Relaxed structures: Cmcm Al2TiO5(010) on F-43m GaSb(110)

3 cells of Al2TiO5(010) on 4 of GaSb(110), with [100] along [1-1-1]; the film is strained by +3.5% and −1.8% in the plane and +0.0% along its normal. The learned potential PET-MAD placed the film on the substrate, for up to three pairs of terminations. DFT then relaxed up to 6 Å on each side of the interface, with the rest of the substrate held and the rest of the film rigid, and the same atoms of each slab alone.

The strained slab of Cmcm Al2TiO5(010) alone (48 Al, 120 O and 24 Ti atoms), relaxed in r2SCAN+rVV10:
192
Lattice="8.6404 6.1097 0 -8.6404 6.1097 0 0 0 32" pbc="T T F"
O 2.426 1.823 7.048
O 5.143 4.026 7.136
O -4.608 5.584 7.118
O 8.08 6.273 7.084
O 1.035 10.007 7.051
O -1.707 7.804 7.162
Al 1.608 3.009 8.024
Ti -5.393 6.792 8.128
Al 1.835 8.843 8.055
Ti -2.589 8.994 8.138
Ti 0.196 11.167 8.105
Al -1.407 1.296 8.166
Al -3.767 4.44 8.194
Al 4.321 5.22 8.189
Al -0.873 6.616 8.209
O -0.121 2.615 8.26
O 2.632 4.441 8.268
O 3.555 9.261 8.323
O -2.214 5.366 8.425
O 5.671 6.482 8.4
O 0.793 7.431 8.358
O -2.594 2.865 8.851
O 0.153 5.14 8.991
O 3.313 6.687 8.986
O -1.238 10.157 9.007
O -6.912 5.917 9.107
O -3.992 7.873 9.101
O 2.124 2.296 9.623
Ti -1.107 3.915 9.69
O 4.925 4.356 9.688
O -4.402 5.331 9.678
Ti 1.761 5.859 9.696
O 7.874 6.518 9.651
O -1.458 7.476 9.717
Ti 4.598 7.883 9.691
O 1.325 9.536 9.661
Al 6.424 5.403 10.027
Al -2.936 6.41 10.048
Al 0.721 1.292 10.113
Al 3.555 3.277 10.101
Al -5.859 4.373 10.11
Al 0.04 8.374 10.128
O -0.305 2.777 10.915
O 2.489 4.721 10.93
O 3.802 9.016 10.924
O -1.933 4.951 10.956
O 5.425 6.843 10.954
O 1.039 7.015 10.96
O 0.997 0.87 11.808
O 3.849 2.88 11.807
O -6.133 4.807 11.81
O 6.761 4.937 11.773
O -3.257 6.846 11.786
O -0.34 8.886 11.804
Al 0.011 2.243 12.679
Al 2.892 4.28 12.679
Al -2.263 5.458 12.679
Al 5.772 6.316 12.679
Al 0.617 7.495 12.679
Al 3.498 9.531 12.679
O -1.514 1.345 13.137
O 1.367 3.382 13.137
O -3.618 4.32 13.138
O 4.247 5.418 13.137
Ti -6.886 5.888 13.06
O -0.738 6.357 13.138
Ti -4.006 7.925 13.06
O 2.142 8.393 13.138
Ti -1.126 9.962 13.06
O -1.127 3.852 13.592
O 1.754 5.888 13.592
O 4.634 7.925 13.592
O -5.449 6.91 13.819
O -2.569 8.947 13.819
O 0.311 10.984 13.819
O 0.702 1.264 14.277
O 3.583 3.301 14.277
O -5.835 4.403 14.274
O 6.463 5.337 14.277
O -2.955 6.439 14.274
O -0.075 8.476 14.274
Ti -2.566 2.831 14.352
Ti 0.314 4.867 14.352
Ti 3.194 6.904 14.352
Al 2.058 2.403 14.732
Al 4.938 4.439 14.732
Al -4.308 5.297 14.734
Al 7.818 6.476 14.732
Al -1.427 7.334 14.734
Al 1.453 9.37 14.734
O -1.785 1.762 15.636
O 1.095 3.799 15.636
O -3.345 3.904 15.635
O 3.976 5.835 15.636
O -0.465 5.941 15.635
O 2.416 7.978 15.635
O 2.413 1.868 16.439
O 5.293 3.904 16.439
O -4.666 5.833 16.44
O 8.173 5.941 16.439
O -1.786 7.869 16.44
O 1.094 9.906 16.44
Al -1.429 1.225 17.341
Al 1.451 3.261 17.341
Al -3.703 4.44 17.341
Al 4.332 5.298 17.341
Al -0.823 6.476 17.341
Al 2.058 8.513 17.341
Ti -5.446 6.907 17.722
Ti -2.566 8.943 17.722
Ti 0.314 10.98 17.722
O -0.073 2.363 17.799
O 2.807 4.4 17.799
O -2.178 5.338 17.801
O 5.687 6.436 17.799
O 0.702 7.375 17.801
O 3.582 9.412 17.801
O -2.567 2.834 18.255
O 0.314 4.87 18.255
O 3.194 6.907 18.255
O -6.889 5.892 18.481
O -4.009 7.929 18.481
O -1.129 9.965 18.481
O 2.143 2.282 18.939
O 5.023 4.319 18.939
O -4.396 5.421 18.937
O 7.903 6.356 18.939
O -1.515 7.457 18.937
O 1.365 9.494 18.937
Ti -1.126 3.849 19.014
Ti 1.754 5.886 19.014
Ti 4.635 7.922 19.014
Al 0.618 1.385 19.394
Al 3.498 3.421 19.394
Al -5.748 4.279 19.396
Al 6.378 5.458 19.394
Al -2.868 6.316 19.396
Al 0.013 8.352 19.396
O -0.364 2.771 20.266
O 2.516 4.808 20.266
O -1.888 4.927 20.268
O 5.396 6.845 20.266
O 0.992 6.964 20.268
O 3.872 9 20.268
O 0.966 0.888 21.136
O 3.846 2.925 21.136
O -6.099 4.772 21.14
O 6.726 4.962 21.136
O -3.219 6.808 21.14
O -0.339 8.845 21.14
Al -0.062 2.341 21.982
Al 2.818 4.378 21.982
Al -2.191 5.353 21.983
Al 5.698 6.414 21.982
Al 0.69 7.389 21.983
Al 3.57 9.426 21.983
O -1.488 1.304 22.382
O 1.392 3.34 22.382
O -3.65 4.362 22.392
O 4.272 5.377 22.382
Ti -6.888 5.888 22.368
O -0.77 6.399 22.392
Ti -4.008 7.924 22.368
O 2.11 8.436 22.392
Ti -1.128 9.961 22.368
O -1.128 3.853 22.969
O 1.752 5.889 22.969
O 4.632 7.926 22.969
O -5.457 6.918 23.149
O -2.577 8.955 23.149
O 0.303 10.992 23.149
O 0.739 1.21 23.728
O 3.619 3.247 23.728
O -5.884 4.467 23.743
O 6.499 5.284 23.728
O -3.004 6.504 23.743
O -0.124 8.54 23.743
Al 1.983 2.506 23.909
Ti -2.568 2.83 23.93
Al 4.863 4.543 23.909
Ti 0.313 4.867 23.93
Al -4.234 5.188 23.923
Al 7.743 6.579 23.909
Ti 3.193 6.903 23.93
Al -1.354 7.224 23.923
Al 1.526 9.261 23.923
O -1.729 1.651 24.943
O 1.151 3.687 24.943
O 4.031 5.724 24.943
O -3.401 4.008 24.951
O -0.52 6.045 24.951
O 2.36 8.081 24.951
